Relaxed structures: Fm-3m NaF(100) on P21 HfZrO4(001) [ferroelectric hafnia (100)]

5 cells of NaF(100) on 2 of HfZrO4(001), with [01-3] along [110]; the film is strained by −0.4% and −0.9% in the plane and +0.5% along its normal. The learned potential PET-MAD placed the film on the substrate, for up to three pairs of terminations. DFT then relaxed up to 6 Å on each side of the interface, with the rest of the substrate held and the rest of the film rigid, and the same atoms of each slab alone.

The strained slab of Fm-3m NaF(100) alone (40 F and 40 Na atoms), relaxed in r2SCAN+rVV10:
80
Lattice="5.0394 5.0603 0 -5.0394 5.0603 0 0 0 30.24" pbc="T T F"
Na 0.035 2.82 7.105
F -1.981 3.834 7.09
Na 3.059 3.832 7.103
Na -3.998 4.846 7.11
F 1.043 4.845 7.088
Na -0.972 5.858 7.105
F 4.066 5.858 7.09
F -2.989 6.869 7.089
Na 2.051 6.87 7.105
F 0.035 7.882 7.09
F 0.035 2.821 9.395
Na -1.98 3.834 9.39
F 3.059 3.834 9.395
F -3.996 4.846 9.395
Na 1.042 4.846 9.391
F -0.972 5.858 9.395
Na 4.065 5.857 9.392
Na -2.988 6.87 9.39
F 2.051 6.871 9.395
Na 0.035 7.882 9.392
Na 0.035 2.821 11.69
F -1.98 3.834 11.689
Na 3.06 3.834 11.69
Na -3.995 4.846 11.69
F 1.044 4.846 11.69
Na -0.972 5.857 11.691
F 4.067 5.858 11.69
F -2.988 6.87 11.69
Na 2.051 6.87 11.691
F 0.036 7.882 11.69
F 0.036 2.822 13.985
Na -1.98 3.834 13.985
F 3.059 3.834 13.985
F -3.996 4.846 13.985
Na 1.044 4.846 13.985
F -0.972 5.858 13.985
Na 4.067 5.858 13.985
Na -2.988 6.87 13.985
F 2.051 6.87 13.985
Na 0.036 7.882 13.985
Na 0.036 2.822 16.268
F -1.98 3.834 16.268
Na 3.059 3.834 16.268
Na -3.996 4.846 16.268
F 1.044 4.846 16.268
Na -0.972 5.858 16.268
F 4.067 5.858 16.268
F -2.988 6.87 16.268
Na 2.051 6.87 16.268
F 0.036 7.882 16.268
F 0.036 2.822 18.552
Na -1.98 3.834 18.552
F 3.059 3.834 18.552
F -3.996 4.846 18.552
Na 1.044 4.846 18.552
F -0.972 5.858 18.552
Na 4.067 5.858 18.552
Na -2.988 6.87 18.552
F 2.051 6.87 18.552
Na 0.036 7.882 18.552
F -1.987 3.837 20.845
F 1.037 4.849 20.845
F 4.061 5.862 20.845
F -2.994 6.874 20.845
F 0.029 7.886 20.845
Na 0.03 2.825 20.852
Na 3.054 3.837 20.852
Na -4.001 4.849 20.852
Na -0.978 5.861 20.852
Na 2.046 6.873 20.852
Na -1.98 3.832 23.131
Na 1.044 4.844 23.131
Na 4.068 5.856 23.131
Na -2.987 6.868 23.131
Na 0.036 7.88 23.131
F 0.035 2.82 23.167
F 3.059 3.832 23.167
F -3.996 4.844 23.167
F -0.973 5.856 23.167
F 2.051 6.868 23.167

The interface (40 F, 16 Hf, 40 Na, 64 O and 16 Zr atoms), relaxed in r2SCAN+rVV10:
176
Lattice="5.0394 5.0603 0 -5.0394 5.0603 0 0 0 51.84" pbc="T T F"
O -0.033 1.251 6.563
O -0.033 6.311 6.563
O -2.488 3.938 6.737
O 2.551 3.938 6.737
Zr -1.22 2.526 7.521
Zr -1.22 7.587 7.521
Zr -3.819 5.111 7.671
Zr 1.22 5.111 7.671
O -2.753 6.674 8.373
O 2.286 6.674 8.373
O -0.081 3.786 8.644
O -0.081 8.847 8.644
O -0.124 1.265 9.167
O -0.124 6.325 9.167
O -2.727 4.186 9.491
O 2.312 4.186 9.491
Hf 1.201 2.529 10.098
Hf 1.201 7.589 10.098
Hf -1.18 5.081 10.416
Hf 3.86 5.081 10.416
O -2.212 6.807 10.992
O 2.828 6.807 10.992
O 0.189 3.791 11.401
O 0.189 8.852 11.401
O 0.182 1.266 11.718
O 0.182 6.327 11.718
O -2.145 4.362 12.204
O 2.894 4.362 12.204
Zr -1.181 2.51 12.735
Zr -1.181 7.57 12.735
Zr -3.864 5.04 13.065
Zr 1.175 5.04 13.065
O -2.9 6.892 13.595
O 2.14 6.892 13.595
O -0.198 3.784 14.138
O -0.198 8.844 14.138
O -0.207 1.252 14.308
O -0.206 6.313 14.308
O -2.866 4.335 14.834
O 2.173 4.335 14.834
Hf 1.164 2.516 15.356
Hf 1.164 7.576 15.356
Hf -1.168 5.046 15.691
Hf 3.871 5.046 15.691
O -2.177 6.865 16.213
O 2.862 6.865 16.213
O 0.202 3.782 16.738
O 0.202 8.843 16.738
O 0.193 1.254 16.908
O 0.193 6.314 16.908
O -2.144 4.362 17.451
O 2.895 4.362 17.451
Zr -1.18 2.51 17.982
Zr -1.18 7.57 17.982
Zr -3.863 5.04 18.312
Zr 1.176 5.04 18.312
O -2.899 6.892 18.842
O 2.141 6.892 18.842
O -0.196 3.784 19.385
O -0.196 8.844 19.385
O -0.205 1.252 19.555
O -0.205 6.313 19.555
O -2.865 4.335 20.08
O 2.174 4.335 20.08
Hf 1.165 2.516 20.602
Hf 1.165 7.576 20.602
Hf -1.167 5.046 20.938
Hf 3.872 5.046 20.938
O -2.176 6.865 21.46
O 2.863 6.865 21.46
O 0.179 3.793 21.916
O 0.185 8.847 21.954
O 0.212 6.312 22.141
O 0.217 1.263 22.25
O -2.195 4.349 22.728
O 2.863 4.338 22.726
Zr -1.185 2.517 23.212
Zr -1.113 7.598 23.213
Zr 1.162 5.071 23.53
Zr -3.807 5.14 23.686
O 2.172 6.898 24.094
O -2.639 6.749 24.341
O -0.129 3.775 24.391
O -0.207 8.963 24.559
O -0.133 6.359 24.766
O -0.256 1.34 25.074
O 2.057 4.303 25.528
O -2.977 4.428 25.591
Hf 1.293 7.619 25.836
Hf 0.492 3.088 26.175
Hf 3.796 4.95 26.198
Hf -1.667 6.048 26.192
O 2.736 6.64 26.786
O -0.484 7.786 26.858
O -0.564 4.554 27.018
O 1.799 1.901 27.099
F 4.217 4.926 28.209
Na -3.802 5.707 29.079
Na 3.077 6.749 29.084
Na 0.196 7.468 29.127
Na 2.143 3.436 29.17
F -3.005 3.65 29.232
F 0.082 2.55 29.263
Na -0.836 4.562 29.279
F 1.266 5.487 29.354
F -1.767 6.576 29.404
Na 0.153 2.561 31.517
Na -2.884 3.577 31.493
F 2.207 3.561 31.516
F -3.921 5.592 31.5
Na 1.159 5.591 31.54
F 3.183 6.594 31.5
F 0.137 7.653 31.511
F -0.858 4.562 31.587
Na 4.178 4.595 31.617
Na -1.862 6.58 31.579
F 0.152 2.55 33.831
F -2.884 3.572 33.824
Na 2.158 3.568 33.83
Na -0.86 4.573 33.84
Na -3.882 5.593 33.826
F 1.16 5.595 33.833
F -1.868 6.606 33.847
Na 3.17 6.619 33.819
Na 0.15 7.616 33.826
F 4.175 4.585 33.851
Na 0.147 2.558 36.128
Na -2.877 3.57 36.128
F 2.162 3.57 36.128
F -0.861 4.582 36.128
Na 4.178 4.582 36.128
F -3.885 5.594 36.128
Na 1.155 5.594 36.128
Na -1.869 6.606 36.128
F 3.17 6.606 36.128
F 0.147 7.618 36.128
F 0.147 2.558 38.411
F -2.877 3.57 38.411
Na 2.162 3.57 38.411
Na -0.861 4.582 38.411
F 4.178 4.582 38.411
Na -3.885 5.594 38.411
F 1.155 5.594 38.411
F -1.869 6.606 38.411
Na 3.17 6.606 38.411
Na 0.147 7.618 38.411
Na 0.147 2.558 40.695
Na -2.877 3.57 40.695
F 2.162 3.57 40.695
F -0.861 4.582 40.695
Na 4.178 4.582 40.695
F -3.885 5.594 40.695
Na 1.155 5.594 40.695
Na -1.869 6.606 40.695
F 3.17 6.606 40.695
F 0.147 7.618 40.695
F 0.153 2.561 42.988
F -2.871 3.573 42.988
Na 2.168 3.573 42.995
Na -0.856 4.585 42.995
F 4.184 4.585 42.988
Na -3.88 5.597 42.995
F 1.161 5.598 42.988
F -1.863 6.61 42.988
Na 3.176 6.609 42.995
Na 0.152 7.621 42.995
Na 0.146 2.556 45.274
Na -2.877 3.568 45.274
F 2.163 3.568 45.31
F -0.861 4.58 45.31
Na 4.178 4.58 45.274
F -3.885 5.592 45.31
Na 1.154 5.592 45.274
Na -1.87 6.604 45.274
F 3.171 6.604 45.31
F 0.147 7.616 45.31
